Relaxed structures: P-6m2 MoP(10-11) on I4/mmm HfH2(101)

5 cells of MoP(10-11) on 7 of HfH2(101), with [10-1-2] along [31-3]; the film is strained by +0.6% and −3.1% in the plane and +0.9% along its normal. The learned potential PET-MAD placed the film on the substrate, for up to three pairs of terminations. DFT then relaxed up to 6 Å on each side of the interface, with the rest of the substrate held and the rest of the film rigid, and the same atoms of each slab alone.

The interface (56 H, 28 Hf, 30 Mo and 30 P atoms), relaxed in r2SCAN+rVV10:
144
Lattice="-7.9362 2.9256 0 1.0245 -8.7769 0 0 0 35.84" pbc="T T F"
H -1.241 -7.361 6.801
H -5.922 -4.435 6.801
H -2.667 -4.435 6.801
H -7.349 -1.51 6.801
H -4.094 -1.51 6.801
H -0.839 -1.51 6.801
H -5.52 1.416 6.801
Hf -2.841 -6.366 7.612
Hf 0.414 -6.366 7.612
Hf -4.267 -3.441 7.612
Hf -1.012 -3.441 7.612
Hf -5.694 -0.515 7.612
Hf -2.439 -0.515 7.612
Hf -7.12 2.41 7.612
H 0.194 -8.266 8.299
H -4.487 -5.34 8.299
H -1.232 -5.34 8.299
H -5.913 -2.415 8.299
H -2.658 -2.415 8.299
H -7.34 0.511 8.299
H -4.085 0.511 8.299
H -3.072 -6.221 9.629
H 0.183 -6.221 9.629
H -4.498 -3.295 9.629
H -1.244 -3.295 9.629
H -5.925 -0.369 9.629
H -2.67 -0.369 9.629
H -7.351 2.556 9.629
Hf -0.02 -8.129 10.365
Hf -4.701 -5.203 10.365
Hf -1.446 -5.203 10.365
Hf -6.128 -2.277 10.365
Hf -2.873 -2.277 10.365
Hf -7.554 0.648 10.365
Hf -4.299 0.648 10.365
H -1.643 -7.113 11.034
H -6.324 -4.187 11.034
H -3.069 -4.187 11.034
H 0.186 -4.187 11.034
H -4.495 -1.261 11.034
H -1.241 -1.261 11.034
H -5.922 1.664 11.034
H -0.182 -8.003 12.386
H -4.886 -5.088 12.377
H -1.607 -5.079 12.388
H -6.293 -2.152 12.398
H 0.2 -2.163 12.389
H -3.057 -2.145 12.376
H -4.464 0.777 12.392
Hf -3.265 -4.051 13.031
Hf -1.798 -6.994 13.073
Hf -6.515 -4.055 13.081
Hf 0.022 -4.076 13.075
Hf -4.691 -1.13 13.086
Hf -1.443 -1.121 13.063
Hf -6.11 1.785 13.052
H -3.418 -5.992 13.69
H -1.595 -3.068 13.685
H -4.862 -3.046 13.75
H -7.711 2.798 13.724
H -0.164 -5.974 13.823
H -6.29 -0.128 13.827
H -3.036 -0.117 13.77
H -3.311 -3.982 15.022
H -1.518 -1.021 15.042
H -1.862 -6.922 15.094
H -6.585 -3.926 15.079
H -4.817 -1.051 15.099
H -6.192 1.886 15.101
H -0.038 -4.005 15.161
Hf -3.49 -5.897 15.698
Hf -1.697 -2.95 15.698
Hf -6.794 -5.819 15.807
Hf -4.91 -3.036 15.863
Hf -3.143 -0.147 15.891
Hf -6.413 0.026 15.928
Hf -0.212 -5.936 15.99
H -5.058 -4.918 16.158
H -0.493 -7.873 16.259
H -3.284 -2.039 16.268
H -1.881 -4.863 16.353
H -0.168 -1.851 16.417
H -4.674 1.005 16.408
H -6.385 -1.924 16.52
Mo -0.928 -1.421 18.149
Mo -2.198 -4.419 18.17
Mo -4.404 1.451 18.237
Mo -6.723 -4.314 18.322
P 0.071 -3.557 18.344
Mo -5.604 -1.441 18.258
P -6.612 2.374 18.32
P -1.071 -6.492 18.437
P -4.44 -3.534 18.434
P -3.231 -0.629 18.448
Mo -6.626 0.65 20.228
Mo -4.434 -5.214 20.262
Mo 0.112 -5.195 20.273
Mo -3.266 -2.282 20.252
Mo -2.073 0.633 20.256
P -2.151 -4.39 20.609
P -5.543 -1.459 20.646
P -0.946 -1.476 20.593
P -4.35 1.461 20.634
P -6.697 -4.388 20.666
Mo -2.198 -6.052 22.387
Mo -5.573 -3.12 22.396
Mo -1.026 -3.121 22.38
Mo -4.4 -0.203 22.387
Mo -7.786 2.722 22.392
P -4.462 -5.236 22.709
P 0.085 -5.231 22.713
P -3.285 -2.309 22.711
P -6.666 0.615 22.695
P -2.112 0.612 22.714
Mo 0.038 -6.889 24.488
Mo -3.342 -3.964 24.488
Mo -6.721 -1.038 24.488
Mo -2.164 -1.038 24.488
Mo -5.543 1.888 24.488
P -2.225 -6.067 24.843
P -5.605 -3.142 24.843
P -1.048 -3.142 24.843
P -4.427 -0.216 24.843
P -7.806 2.71 24.843
Mo -5.637 -4.809 26.592
Mo -1.08 -4.809 26.592
Mo -4.46 -1.883 26.592
Mo 0.097 -1.883 26.592
Mo -3.282 1.043 26.592
P 0.053 -6.915 26.947
P -3.326 -3.99 26.947
P -6.706 -1.064 26.947
P -2.149 -1.064 26.947
P -5.528 1.862 26.947
Mo -3.307 -5.676 28.595
Mo -6.686 -2.751 28.595
Mo -2.129 -2.751 28.595
Mo -5.509 0.175 28.595
Mo -0.952 0.175 28.595
P -5.601 -4.867 29.111
P -1.044 -4.867 29.111
P -4.423 -1.942 29.111
P 0.133 -1.942 29.111
P -3.246 0.984 29.111

The strained slab of P-6m2 MoP(10-11) alone (30 Mo and 30 P atoms), relaxed in r2SCAN+rVV10:
60
Lattice="-7.9362 2.9256 0 1.0245 -8.7769 0 0 0 24" pbc="T T F"
P -1.027 -6.491 6.531
P -4.407 -3.565 6.532
P 0.15 -3.566 6.532
P -3.229 -0.64 6.531
P -6.608 2.286 6.532
Mo -6.698 -4.368 6.635
Mo -2.142 -4.368 6.635
Mo -5.521 -1.442 6.635
Mo -0.964 -1.442 6.635
Mo -4.343 1.484 6.635
Mo -4.393 -5.227 8.576
Mo 0.164 -5.227 8.576
Mo -3.215 -2.301 8.576
Mo -6.595 0.624 8.576
Mo -2.038 0.624 8.576
P -6.675 -4.416 8.921
P -2.118 -4.416 8.921
P -5.498 -1.49 8.921
P -0.941 -1.49 8.921
P -4.32 1.435 8.921
Mo -2.144 -6.072 10.699
Mo -5.524 -3.147 10.699
Mo -0.967 -3.147 10.699
Mo -4.346 -0.221 10.699
Mo -7.726 2.705 10.699
P -4.412 -5.26 11.004
P 0.145 -5.26 11.004
P -3.234 -2.334 11.004
P -6.614 0.591 11.004
P -2.057 0.591 11.004
Mo 0.111 -6.918 12.79
Mo -3.268 -3.992 12.79
Mo -6.647 -1.067 12.79
Mo -2.09 -1.067 12.79
Mo -5.47 1.859 12.79
P -2.152 -6.096 13.146
P -5.531 -3.17 13.146
P -0.974 -3.17 13.146
P -4.354 -0.244 13.146
P -7.733 2.681 13.146
Mo -5.564 -4.837 14.894
Mo -1.007 -4.837 14.894
Mo -4.386 -1.912 14.894
Mo 0.171 -1.912 14.894
Mo -3.209 1.014 14.894
P 0.127 -6.944 15.249
P -3.253 -4.018 15.249
P -6.632 -1.092 15.249
P -2.075 -1.093 15.249
P -5.455 1.833 15.249
Mo -3.233 -5.705 16.897
Mo -6.613 -2.779 16.897
Mo -2.056 -2.779 16.897
Mo -5.435 0.147 16.897
Mo -0.878 0.147 16.897
P -5.527 -4.896 17.413
P -0.971 -4.896 17.413
P -4.35 -1.97 17.413
P 0.207 -1.97 17.413
P -3.172 0.955 17.413
